Tetragonal RbSrSb from first principles

RbSrSb was derived from RbSrAs (P4/nmm; itself a constructed crystal) by replacing As by Sb.

We optimised the atoms and lattice with plane-wave HSE06 in VASP, keeping the symmetry. We then ran all-electron WC+SOC (FLEUR) on the result. For comparison we relaxed it with r2SCAN (VASP) and the machine-learned potential PET-OMat-S.

Computing times, on virtual CPUs of a shared Intel Xeon server
Method | k-points | One run
HSE06 (VASP) | 4×4×3 | not given
r2SCAN (VASP) | 5×5×3 | not given
WC+SOC (FLEUR) | 5×5×3 | 5.5 min on 2 CPUs
HLE17 (VASP) | 5×5×3 | not given
rSCAN (GPAW) | 5×5×3 | not given
DD-RSH-CAM (VASP) | 3×3×2 | not given
PET-OMat-S | n/a | under 1 s on 1 CPU
One run is the wall time to compute the 6-atom cell from scratch, at fixed geometry with those k-points, plus any analysis of its bands, orbitals and charges, which differs between methods. One run of DD-RSH-CAM (VASP) leaves out the run for its permittivity. Semilocal runs correct the energies, forces and stresses of HSE06 (VASP) for a coarse k-mesh, and a single run's time leaves them out.

The crystal is tetragonal (P4/nmm). Its primitive cell in fractional coordinates:
a, b, c = 5.674, 5.674, 8.607 Å; α, β, γ = 90°, 90°, 90°
Sb 0.5 0 0.7989
Sb 0 0.5 0.2011
Rb 0.5 0 0.3732
Rb 0 0.5 0.6268
Sr 0 0 0
Sr 0.5 0.5 0

Property | Method and value
Band gap (eV) | HSE06 gives 1.76, r2SCAN gives 1.65, WC+SOC gives 1.01
Formation energy (eV/atom) | HSE06 gives −0.873, r2SCAN gives −0.964, PET-OMat-S gives −0.764
Volume per atom (Å³) | HSE06 gives 46.18, r2SCAN gives 46.19, PET-OMat-S gives 46.61
Bulk modulus (GPa) | PET-OMat-S gives 15
Harmonic-mean electron mass (m_e) | r2SCAN gives 0.247
Harmonic-mean hole mass (m_e) | r2SCAN gives 1.02
Shear modulus (GPa) | PET-OMat-S gives 7
Debye temperature from elasticity (K) | PET-OMat-S gives 130
Highest TO phonon at Γ (cm⁻¹) | r2SCAN gives 139, PET-OMat-S gives 132

In HSE06 the valence edge is mainly Sb p; the conduction edge is mainly Sb s. HLE17 in the program VASP disagrees on the harmonic-mean hole mass, giving 1.34 m_e.

At 0 K, PBEsol in the program VASP finds a vibration that is very soft or unstable, though WC in the program GPAW finds no imaginary vibration at the zone centre.